Relaxed point defects in MnV2 (P-3m1)

Each is one defect in a periodic cell, named by the atoms that it adds and removes. Nearby atoms may have rearranged, and its site needn't be the most stable one. Unless it was free, the lattice is the bulk crystal's, which may come from another functional.

One interstitial H atom (HMn6V12, net moment 0.1 μB), relaxed in r2SCAN with the lattice free:
19
Lattice="-0.0008 -0.0069 -5.2459 -0.0098 7.2131 0.0092 6.2463 3.5981 0.0056" pbc="T T T"
Mn 4.077 7.271 -5.228
V 4.143 2.404 -4.389
V 2.051 5.997 -4.383
V 0.023 2.398 -4.342
V 2.068 1.196 -3.507
V 4.135 4.796 -3.5
V 6.224 8.403 -3.493
Mn 2.068 3.597 -2.635
Mn 6.229 3.591 -2.635
Mn 4.128 7.211 -2.638
V 0.024 2.394 -1.789
V 4.145 2.394 -1.772
V 2.051 6.005 -1.762
V 2.068 1.203 -0.883
V 4.097 4.76 -0.903
V 6.227 8.418 -0.873
H 5.154 6.081 -0.443
Mn 2.057 3.602 -0.007
Mn 6.228 10.793 -0.003
